Relaxed surfaces of Ag3InGa2Se6 (I-4)

Miller indices refer to the conventional cell with roughly a = 6.1 Å, c = 34.6 Å. A slab's termination, or an adsorbate's site, needn't be the most stable one. Unless it was free, the lattice is the bulk crystal's, which may come from another functional.

A (110) slab (12 Ag, 8 Ga, 4 In and 24 Se atoms), relaxed in RPBE with the first 24 atoms held:
48
Lattice="8.7575 0 0 -4.3788 17.5163 0 0 0 21.2488" pbc="T T F"
Se 2.055 1.406 9.382
Se 6.553 7.343 9.378
Se 2.146 13.287 9.378
Ga 0 0 9.524
Ag 4.379 0 9.524
Ag 0 5.763 9.524
In 4.379 5.804 9.524
In 0 11.712 9.524
Ag 4.379 11.753 9.524
Se 6.703 1.406 9.666
Se 2.205 7.343 9.67
Se -2.146 13.287 9.67
Se 4.521 16.11 11.579
Ag 2.189 2.817 11.713
Ga 6.568 2.819 11.713
Se 4.525 4.23 11.67
Ag -2.189 8.758 11.713
Ga 2.189 8.758 11.713
Se 0.146 10.174 11.698
Se 4.232 10.174 11.729
Ga -2.189 14.697 11.713
Ag 2.189 14.699 11.713
Se -0.146 4.23 11.756
Se -0.142 16.11 11.848
Se 0.168 16.323 7.009
Se 0.123 4.512 7.062
Se 4.526 10.423 7.087
Se 4.137 4.319 7.344
Se -0.215 10.27 7.319
Se 4.189 16.245 7.44
Ag 6.667 3.361 7.814
Ag 2.302 9.29 7.821
Ag -2.031 15.221 7.829
Ga 1.957 3.355 7.919
Ga 6.385 9.277 7.91
Ga 2.008 15.229 7.925
Ga 4.169 0.544 13.302
In -0.232 6.352 13.308
In 4.128 12.278 13.293
Ag 0.174 0.532 13.417
Ag 4.533 6.28 13.374
Ag 0.123 12.247 13.387
Se 6.377 1.516 13.782
Se 2.122 7.444 13.778
Se -2.291 13.394 13.78
Se 2.353 1.663 14.242
Se 6.559 7.613 14.239
Se 2.177 13.551 14.234

A (110) slab (12 Ag, 8 Ga, 4 In and 24 Se atoms), relaxed in RPBE with the first 24 atoms held:
48
Lattice="8.7575 0 0 -4.3788 17.5163 0 0 0 21.2488" pbc="T T F"
Se 2.353 1.663 5.757
Se 6.559 7.613 5.759
Se 2.177 13.551 5.764
Se 6.377 1.516 6.217
Se 2.122 7.444 6.22
Se -2.291 13.394 6.218
Ag 0.174 0.532 6.582
Ag 4.533 6.28 6.625
Ag 0.123 12.247 6.612
Ga 4.169 0.544 6.697
In -0.232 6.352 6.691
In 4.128 12.278 6.705
Se -0.146 4.23 8.242
Se -0.142 16.11 8.151
Ag 2.189 2.817 8.286
Ga 6.568 2.819 8.286
Se 4.525 4.23 8.329
Ag -2.189 8.758 8.286
Ga 2.189 8.758 8.286
Se 0.146 10.174 8.301
Se 4.232 10.174 8.27
Ga -2.189 14.697 8.286
Ag 2.189 14.699 8.286
Se 4.521 16.11 8.42
Se 6.676 1.375 10.304
Se 2.163 7.302 10.304
Se -2.187 13.227 10.292
Ga 0.016 0.032 10.458
In 4.378 5.818 10.487
In 0.025 11.743 10.475
Se 2.135 1.365 10.601
Se 6.622 7.288 10.615
Se 2.266 13.209 10.598
Ag 0.088 17.158 10.722
Ag 0.065 5.429 10.751
Ag 4.472 11.363 10.772
Ga 2.022 3.274 12.105
Ga -2.299 9.194 12.11
Ag -1.995 15.135 12.146
Ga 2.094 15.135 12.066
Ag 6.704 3.281 12.188
Ag 2.346 9.2 12.178
Se 4.231 16.241 12.532
Se 4.174 4.307 12.656
Se -0.172 10.265 12.665
Se 0.175 4.288 13.139
Se 4.584 10.173 13.133
Se 0.234 16.076 13.144

A (110) slab with C added as an adsorbate (12 Ag, 1 C, 8 Ga, 4 In and 24 Se atoms), relaxed in RPBE with the first 24 atoms held:
49
Lattice="8.7575 0 0 -4.3788 17.5163 0 0 0 21.2488" pbc="T T F"
Se 0.123 4.512 5.812
Se 4.526 10.423 5.837
Se 0.168 16.323 5.759
Se 4.137 4.319 6.094
Se -0.215 10.27 6.069
Se 4.189 16.245 6.19
Ag 6.667 3.361 6.564
Ag 2.302 9.29 6.571
Ag -2.031 15.221 6.579
Ga 1.957 3.355 6.669
Ga 6.385 9.277 6.66
Ga 2.008 15.229 6.675
Se 2.055 1.406 8.132
Se 6.553 7.343 8.128
Se 2.146 13.287 8.128
Ga 0 0 8.274
Ag 4.379 0 8.274
Ag 0 5.763 8.274
In 4.379 5.804 8.274
In 0 11.712 8.274
Ag 4.379 11.753 8.274
Se 6.703 1.406 8.416
Se 2.205 7.343 8.42
Se -2.146 13.287 8.42
Se 4.619 4.216 10.434
Se 0.107 10.12 10.412
Ga -2.326 14.692 10.438
Se 4.511 16.223 10.383
Ga 6.674 2.771 10.516
Se -0.02 4.238 10.467
Ga 2.207 8.774 10.462
Se 4.304 10.122 10.466
Se -0.205 16.008 10.536
Ag 2.384 2.64 10.587
Ag 6.589 8.41 10.724
Ag 2.374 14.492 10.682
C 7.122 1.597 12.118
In -0.142 6.301 12.061
Ag 0.068 12.169 12.116
In 4.144 12.191 12.059
Ga 3.978 0.153 12.243
Ag 4.56 6.259 12.151
Ag 0.408 1.59 12.54
Se 2.17 7.475 12.54
Se -2.32 13.39 12.519
Se 6.295 0.363 13.128
Se 2.155 13.359 13.098
Se 2.769 1.854 13.248
Se 6.641 7.414 13.195

A (110) slab with C added as an adsorbate (12 Ag, 1 C, 8 Ga, 4 In and 24 Se atoms), relaxed in RPBE with the first 24 atoms held:
49
Lattice="8.7575 0 0 -4.3788 17.5163 0 0 0 21.2488" pbc="T T F"
Se 2.353 1.663 5.757
Se 6.559 7.613 5.759
Se 2.177 13.551 5.764
Se 6.377 1.516 6.217
Se 2.122 7.444 6.22
Se -2.291 13.394 6.218
Ag 0.174 0.532 6.582
Ag 4.533 6.28 6.625
Ag 0.123 12.247 6.612
Ga 4.169 0.544 6.697
In -0.232 6.352 6.691
In 4.128 12.278 6.705
Se -0.146 4.23 8.242
Se -0.142 16.11 8.151
Ag 2.189 2.817 8.286
Ga 6.568 2.819 8.286
Se 4.525 4.23 8.329
Ag -2.189 8.758 8.286
Ga 2.189 8.758 8.286
Se 0.146 10.174 8.301
Se 4.232 10.174 8.27
Ga -2.189 14.697 8.286
Ag 2.189 14.699 8.286
Se 4.521 16.11 8.42
Se 6.78 1.414 10.349
Se 2.146 7.298 10.295
In -0.143 11.719 10.445
Se -2.169 13.398 10.391
In 4.372 5.833 10.475
Ga -4.295 17.482 10.52
Se 2.153 1.444 10.572
Se 6.606 7.302 10.622
Se 2.1 13.176 10.589
Ag 0.223 17.324 10.568
Ag 0.044 5.429 10.748
Ag 4.599 11.522 10.706
Ga 2.016 3.326 12.088
Ga 6.39 9.209 12.106
C -3.823 16.29 12.107
Ag 6.666 3.354 12.22
Ag 2.257 9.21 12.16
Ga 1.824 14.839 12.287
Ag -1.766 16.273 12.491
Se 4.161 4.365 12.672
Se -0.241 10.271 12.664
Se 4.501 10.236 13.045
Se 0.174 4.319 13.153
Se 4.133 15.081 13.169
Se 0.589 16.556 13.226

A (110) slab with C added as an adsorbate (12 Ag, 1 C, 8 Ga, 4 In and 24 Se atoms), relaxed in RPBE with the first 24 atoms held:
49
Lattice="8.7575 0 0 -4.3788 17.5163 0 0 0 21.2488" pbc="T T F"
Se 2.353 1.663 5.757
Se 6.559 7.613 5.759
Se 2.177 13.551 5.764
Se 6.377 1.516 6.217
Se 2.122 7.444 6.22
Se -2.291 13.394 6.218
Ag 0.174 0.532 6.582
Ag 4.533 6.28 6.625
Ag 0.123 12.247 6.612
Ga 4.169 0.544 6.697
In -0.232 6.352 6.691
In 4.128 12.278 6.705
Se -0.146 4.23 8.242
Se -0.142 16.11 8.151
Ag 2.189 2.817 8.286
Ga 6.568 2.819 8.286
Se 4.525 4.23 8.329
Ag -2.189 8.758 8.286
Ga 2.189 8.758 8.286
Se 0.146 10.174 8.301
Se 4.232 10.174 8.27
Ga -2.189 14.697 8.286
Ag 2.189 14.699 8.286
Se 4.521 16.11 8.42
Se 2.252 7.345 10.339
Se -2.198 13.227 10.286
Ga 8.655 0.021 10.431
Se 6.717 1.528 10.39
In 0.02 11.755 10.464
Se 2.039 1.313 10.582
Ag 0.112 5.648 10.563
In 4.402 5.728 10.575
Se 6.595 7.353 10.597
Se 2.258 13.219 10.601
Ag 0.267 17.255 10.667
Ag 4.454 11.351 10.764
Ga -2.301 9.236 12.107
Ag -2.061 15.143 12.13
Ga 2.051 15.145 12.057
Ag 2.329 9.27 12.209
Ga 1.876 2.95 12.321
C 4.987 4.393 12.306
Se 4.183 16.25 12.526
Ag 7.053 4.451 12.616
Se -0.176 10.31 12.677
Se 0.715 4.793 13.127
Se 0.174 16.107 13.085
Se 4.593 10.217 13.154
Se 4.184 3.105 13.268

A (110) slab with C added as an adsorbate (12 Ag, 1 C, 8 Ga, 4 In and 24 Se atoms), relaxed in RPBE with the first 24 atoms held:
49
Lattice="8.7575 0 0 -4.3788 17.5163 0 0 0 21.2488" pbc="T T F"
Se 0.123 4.512 5.812
Se 4.526 10.423 5.837
Se 0.168 16.323 5.759
Se 4.137 4.319 6.094
Se -0.215 10.27 6.069
Se 4.189 16.245 6.19
Ag 6.667 3.361 6.564
Ag 2.302 9.29 6.571
Ag -2.031 15.221 6.579
Ga 1.957 3.355 6.669
Ga 6.385 9.277 6.66
Ga 2.008 15.229 6.675
Se 2.055 1.406 8.132
Se 6.553 7.343 8.128
Se 2.146 13.287 8.128
Ga 0 0 8.274
Ag 4.379 0 8.274
Ag 0 5.763 8.274
In 4.379 5.804 8.274
In 0 11.712 8.274
Ag 4.379 11.753 8.274
Se 6.703 1.406 8.416
Se 2.205 7.343 8.42
Se -2.146 13.287 8.42
Se 4.539 16.12 10.345
Se 4.509 4.184 10.404
Se 0.115 10.127 10.419
Ga 6.592 2.793 10.491
Se -0.044 4.129 10.498
Ga 2.203 8.761 10.471
Se 4.314 10.105 10.463
Ga -2.134 14.704 10.462
Se -0.037 16.025 10.521
Ag 2.421 2.402 10.667
Ag 6.604 8.398 10.727
Ag 2.228 14.343 10.723
In -0.152 6.214 12.067
Ag 4.548 6.219 12.134
Ag 0.173 12.166 12.135
In 4.221 12.181 12.053
Ga 4.236 0.273 12.248
Ag 0.323 0.49 12.198
C 2.525 1.292 12.54
Se 6.427 1.441 12.537
Se 2.15 7.43 12.529
Se -2.238 13.384 12.524
Se 6.634 7.363 13.172
Se 2.258 13.319 13.173
Se 1.682 1.704 14.108

A (110) slab (12 Ag, 8 Ga, 4 In and 24 Se atoms), relaxed in RPBE with the first 24 atoms held:
48
Lattice="8.7575 0 0 -4.3788 17.5163 0 0 0 21.2488" pbc="T T F"
Se 0.123 4.512 5.812
Se 4.526 10.423 5.837
Se 0.168 16.323 5.759
Se 4.137 4.319 6.094
Se -0.215 10.27 6.069
Se 4.189 16.245 6.19
Ag 6.667 3.361 6.564
Ag 2.302 9.29 6.571
Ag -2.031 15.221 6.579
Ga 1.957 3.355 6.669
Ga 6.385 9.277 6.66
Ga 2.008 15.229 6.675
Se 2.055 1.406 8.132
Se 6.553 7.343 8.128
Se 2.146 13.287 8.128
Ga 0 0 8.274
Ag 4.379 0 8.274
Ag 0 5.763 8.274
In 4.379 5.804 8.274
In 0 11.712 8.274
Ag 4.379 11.753 8.274
Se 6.703 1.406 8.416
Se 2.205 7.343 8.42
Se -2.146 13.287 8.42
Se 4.486 16.059 10.291
Se 4.512 4.191 10.394
Se 0.118 10.125 10.419
Ga 6.594 2.823 10.464
Se -0.052 4.164 10.507
Ga 2.209 8.765 10.469
Se 4.315 10.11 10.465
Ga -2.183 14.709 10.462
Se -0.062 16.046 10.55
Ag 2.268 2.49 10.722
Ag 6.603 8.41 10.728
Ag 2.23 14.341 10.72
Ga 4.248 0.433 12.059
Ag 4.566 6.209 12.128
In -0.147 6.259 12.082
Ag 0.156 12.171 12.13
In 4.213 12.183 12.062
Ag 0.199 0.434 12.169
Se 6.413 1.498 12.525
Se 2.168 7.438 12.531
Se -2.248 13.39 12.525
Se 2.418 1.411 13.152
Se 6.626 7.383 13.181
Se 2.239 13.318 13.171
